Relaxed structures: P213 PtAl(100) on Im-3m W(100)

2 cells of PtAl(100) on 5 of W(100), with [01-1] along [02-1]; the film is strained by +2.6% and +2.6% in the plane and −2.0% along its normal. The learned potential PET-MAD placed the film on the substrate, for up to three pairs of terminations. DFT then relaxed up to 6 Å on each side of the interface, with the rest of the substrate held and the rest of the film rigid, and the same atoms of each slab alone.

The interface (20 Al, 20 Pt and 40 W atoms), relaxed in r2SCAN+rVV10:
80
Lattice="3.1589 6.3177 0 -6.3177 3.1589 0 0 0 36" pbc="T T F"
W -1.573 1.579 6.529
W -4.732 4.738 6.529
W -1.573 4.738 6.529
W 1.586 4.738 6.529
W -1.573 7.897 6.529
W -6.315 3.159 7.924
W -3.156 3.159 7.924
W 0.002 3.159 7.924
W -3.156 6.318 7.924
W 0.002 6.318 7.924
W -1.579 1.58 9.575
W -4.738 4.738 9.575
W -1.579 4.738 9.575
W 1.58 4.738 9.575
W -1.579 7.897 9.575
W 0 0 11.119
W -3.159 3.159 11.119
W 0 3.159 11.119
W -3.159 6.318 11.119
W 0 6.318 11.119
W -1.589 1.574 12.707
W -4.743 4.739 12.703
W -1.571 4.735 12.713
W 1.583 4.727 12.724
W -1.584 7.905 12.718
W -3.175 3.162 14.254
W 0.018 3.158 14.257
W -3.121 6.329 14.315
W 0.002 6.321 14.315
W 3.127 6.303 14.308
W -1.633 1.599 15.833
W -4.731 4.749 15.811
W -1.517 4.705 15.868
W 1.576 4.677 15.943
W -1.585 7.938 15.95
W -3.197 3.386 17.338
W -0.316 0.188 17.45
W 0.091 2.896 17.376
W -2.819 6.157 17.512
W 0.033 6.346 17.563
Pt 1.735 4.153 19.046
Al -1.85 8.637 19.175
Al -0.875 4.294 19.299
Pt -2.399 2.244 19.473
Pt 0.359 1.568 19.924
Al -3.477 4.821 19.979
Al 1.338 6.3 20.129
Pt -1.406 6.491 20.161
Al 1.075 3.695 21.53
Pt -3.074 8.533 21.557
Al -3.613 2.145 21.684
Pt -1.564 3.856 21.693
Al -0.734 1.467 22.387
Pt -4.424 4.522 22.454
Pt 0.338 6.068 22.494
Al -2.37 6.183 22.5
Pt -2.696 2.446 24.002
Al -0.609 4.138 24.014
Pt -4.293 7.197 23.962
Al -2.219 8.887 23.984
Al -3.492 4.831 24.846
Al 1.246 6.41 24.846
Pt 0.14 1.768 24.852
Pt -1.439 6.507 24.852
Pt -1.537 3.833 26.346
Pt -3.117 8.571 26.346
Al -3.634 2.138 26.362
Al 1.104 3.717 26.362
Al -0.816 1.455 27.204
Pt -4.405 4.49 27.155
Pt 0.333 6.07 27.155
Al -2.396 6.194 27.204
Pt -2.771 2.445 28.747
Pt 1.967 4.024 28.747
Al -0.667 4.098 28.836
Al -2.246 8.837 28.836
Pt 0.151 1.706 29.448
Pt -1.428 6.444 29.448
Al -3.46 4.861 29.497
Al 1.279 6.441 29.497

The strained slab of P213 PtAl(100) alone (20 Al and 20 Pt atoms), relaxed in r2SCAN+rVV10:
40
Lattice="3.1589 6.3177 0 -6.3177 3.1589 0 0 0 24" pbc="T T F"
Al -0.55 4.116 6.933
Al -2.13 8.855 6.933
Pt -2.735 2.47 6.963
Pt 2.004 4.049 6.963
Al -3.537 4.836 7.571
Al 1.201 6.415 7.571
Pt 0.125 1.721 7.69
Pt -1.454 6.459 7.69
Al -3.646 2.1 9.218
Al 1.093 3.679 9.218
Pt -1.557 3.827 9.246
Pt -3.136 8.565 9.246
Al -0.771 1.436 10.038
Pt -4.39 4.501 10.046
Pt 0.348 6.08 10.046
Al -2.35 6.174 10.038
Pt -2.72 2.428 11.58
Al -0.625 4.131 11.581
Pt -4.3 7.167 11.58
Al -2.205 8.87 11.581
Pt 0.137 1.746 12.437
Al -3.495 4.809 12.431
Al 1.243 6.388 12.431
Pt -1.443 6.485 12.437
Al -3.638 2.116 13.947
Al 1.101 3.695 13.947
Pt -1.541 3.811 13.931
Pt -3.12 8.55 13.931
Pt -4.408 4.468 14.74
Pt 0.33 6.048 14.74
Al -0.819 1.433 14.789
Al -2.399 6.172 14.789
Pt -2.774 2.423 16.332
Pt 1.964 4.003 16.332
Al -0.67 4.076 16.421
Al -2.249 8.815 16.421
Pt 0.148 1.684 17.033
Pt -1.432 6.422 17.033
Al -3.463 4.84 17.082
Al 1.275 6.419 17.082
